Relaxed crystal structures

W5IrC4 (P-6m2), relaxed in r2SCAN:
{"group": "P-6m2", "cell": {"a": 2.888, "c": 15.73}, "sites": [["Ir", "1a", 0, 0, 0], ["W", "2h", "1/3", "2/3", 0.1397], ["W", "2h", "1/3", "2/3", 0.3192], ["W", "1d", "1/3", "2/3", 0.5], ["C", "2g", 0, 0, 0.2281], ["C", "2g", 0, 0, 0.4094]]}

W6ReIr (Pm-3), relaxed in r2SCAN:
{"group": "Pm-3", "cell": {"a": 5}, "sites": [["Ir", "1a", 0, 0, 0], ["Re", "1b", 0.5, 0.5, 0.5], ["W", "6f", 0.2511, 0, 0.5]]}

ReIrBe2 (Fm-3m), relaxed in r2SCAN:
{"group": "Fm-3m", "cell": {"a": 5.636}, "sites": [["Ir", "4a", 0, 0, 0], ["Re", "4b", 0.5, 0.5, 0.5], ["Be", "8c", 0.25, 0.25, 0.25]]}
